Relaxed crystal structures

Pd7In3 (C2/m), relaxed in r2SCAN:
{"group": "C2/m", "cell": {"a": 14.488, "b": 4.12, "c": 5.672, "beta": 105.9}, "sites": [["Pd", "2a", 0, 0, 0], ["Pd", "4i", 0.2016, 0, 0.6218], ["Pd", "4i", 0.3933, 0, 0.1735], ["Pd", "4i", 0.4038, 0, 0.679], ["In", "2c", 0, 0, 0.5], ["In", "4i", 0.1931, 0, 0.1314]]}

Pd5InTe2 (I4/mmm), relaxed in r2SCAN:
{"group": "I4/mmm", "cell": {"a": 4.059, "c": 20.27}, "sites": [["In", "2a", 0, 0, 0], ["Pd", "2b", 0, 0, 0.5], ["Pd", "8g", 0, 0.5, 0.0968], ["Te", "4e", 0, 0, 0.3208]]}

Pt5InTe2 (I4/mmm), relaxed in r2SCAN:
{"group": "I4/mmm", "cell": {"a": 4.025, "c": 20.658}, "sites": [["In", "2a", 0, 0, 0], ["Pt", "2b", 0, 0, 0.5], ["Pt", "8g", 0, 0.5, 0.0981], ["Te", "4e", 0, 0, 0.3194]]}

InZrTe (P4/nmm), relaxed in r2SCAN:
{"group": "P4/nmm", "origin": 2, "cell": {"a": 4.038, "c": 8.953}, "sites": [["In", "2a", 0.75, 0.25, 0], ["Zr", "2c", 0.25, 0.25, 0.2708], ["Te", "2c", 0.25, 0.25, 0.6232]]}

InZr2SbTe2 (P-4m2), relaxed in r2SCAN:
{"group": "P-4m2", "cell": {"a": 4.096, "c": 8.774}, "sites": [["In", "1a", 0, 0, 0], ["Sb", "1b", 0.5, 0.5, 0], ["Zr", "2g", 0, 0.5, 0.2642], ["Te", "2g", 0, 0.5, 0.6202]]}

Zr3In5Te2 (I4/mmm), relaxed in r2SCAN:
{"group": "I4/mmm", "cell": {"a": 4.144, "c": 27.555}, "sites": [["Zr", "2a", 0, 0, 0], ["In", "2b", 0, 0, 0.5], ["In", "8g", 0, 0.5, 0.0908], ["Zr", "4e", 0, 0, 0.3228], ["Te", "4e", 0, 0, 0.2097]]}

InHfTe (P4/nmm), relaxed in r2SCAN:
{"group": "P4/nmm", "origin": 2, "cell": {"a": 4.01, "c": 8.893}, "sites": [["In", "2a", 0.75, 0.25, 0], ["Hf", "2c", 0.25, 0.25, 0.2708], ["Te", "2c", 0.25, 0.25, 0.618]]}

InGaZr2Te2 (P-4m2), relaxed in r2SCAN:
{"group": "P-4m2", "cell": {"a": 3.949, "c": 8.888}, "sites": [["In", "1a", 0, 0, 0], ["Ga", "1b", 0.5, 0.5, 0], ["Zr", "2g", 0, 0.5, 0.2636], ["Te", "2g", 0, 0.5, 0.6245]]}

Sc2InSbTe2 (P-4m2), relaxed in PBEsol:
{"group": "P-4m2", "cell": {"a": 4.076, "c": 8.716}, "sites": [["In", "1a", 0, 0, 0], ["Sb", "1b", 0.5, 0.5, 0], ["Sc", "2g", 0, 0.5, 0.2766], ["Te", "2g", 0, 0.5, 0.6275]]}

InZr2SnTe2 (P-4m2), relaxed in r2SCAN:
{"group": "P-4m2", "cell": {"a": 4.051, "c": 8.906}, "sites": [["In", "1a", 0, 0, 0], ["Sn", "1b", 0.5, 0.5, 0], ["Zr", "2g", 0, 0.5, 0.2676], ["Te", "2g", 0, 0.5, 0.6185]]}

In3Zr4SnTe4 (P-42m), relaxed in r2SCAN:
{"group": "P-42m", "cell": {"a": 5.714, "c": 8.944}, "sites": [["Sn", "1a", 0, 0, 0], ["In", "1d", 0.5, 0.5, 0], ["In", "2e", 0.5, 0, 0], ["Zr", "4n", 0.2488, 0.2488, 0.2695], ["Te", "4n", 0.2509, 0.2509, 0.6194]]}

In3Zr4SnTe4 (P-4m2), relaxed in r2SCAN:
{"group": "P-4m2", "cell": {"a": 4.042, "c": 17.872}, "sites": [["In", "1a", 0, 0, 0], ["Sn", "1b", 0.5, 0.5, 0], ["In", "1c", 0.5, 0.5, 0.5], ["In", "1d", 0, 0, 0.5], ["Zr", "2g", 0, 0.5, 0.1336], ["Te", "2g", 0, 0.5, 0.3105], ["Zr", "2g", 0, 0.5, 0.6356], ["Te", "2g", 0, 0.5, 0.8102]]}

In3Zr4SnTe4 (Pmmm), relaxed in r2SCAN:
{"group": "Pmmm", "cell": {"a": 4.036, "b": 4.07, "c": 17.719}, "sites": [["Sn", "1b", 0.5, 0, 0], ["In", "1e", 0, 0.5, 0], ["In", "1d", 0.5, 0, 0.5], ["In", "1g", 0, 0.5, 0.5], ["Zr", "2q", 0, 0, 0.134], ["Te", "2q", 0, 0, 0.3096], ["Zr", "2t", 0.5, 0.5, 0.3666], ["Te", "2t", 0.5, 0.5, 0.192]]}
